Relaxed structures: P-3m1 Ge2Sb2Te5(0001) on Fd-3m C(111)

1 cell of Ge2Sb2Te5(0001) on 3 of C(111), with [2-1-10] along [1-21]; the film is strained by +2.7% and +2.7% in the plane and −2.5% along its normal. The learned potential PET-MAD placed the film on the substrate, for up to three pairs of terminations. DFT then relaxed up to 6 Å on each side of the interface, with the rest of the substrate held and the rest of the film rigid, and the same atoms of each slab alone.

The strained slab of P-3m1 Ge2Sb2Te5(0001) alone (4 Ge, 4 Sb and 10 Te atoms), relaxed in r2SCAN+rVV10:
18
Lattice="0 4.3586 0 -3.7747 -2.1793 0 0 0 44.8" pbc="T T F"
Te -2.442 2.888 7.001
Sb -3.727 0.666 8.657
Te -1.181 0.712 10.619
Ge -2.457 2.866 12.267
Te -3.715 0.683 13.954
Ge -1.2 0.686 15.643
Te -2.456 2.863 17.264
Sb -3.716 0.684 19.242
Te -1.198 0.684 20.89
Te -2.456 2.862 23.901
Sb -3.715 0.687 25.553
Te -1.198 0.683 27.532
Ge -2.457 2.866 29.156
Te -3.715 0.683 30.843
Ge -1.2 0.686 32.532
Te -2.455 2.864 34.163
Sb -3.711 0.687 36.13
Te -1.194 0.683 37.781
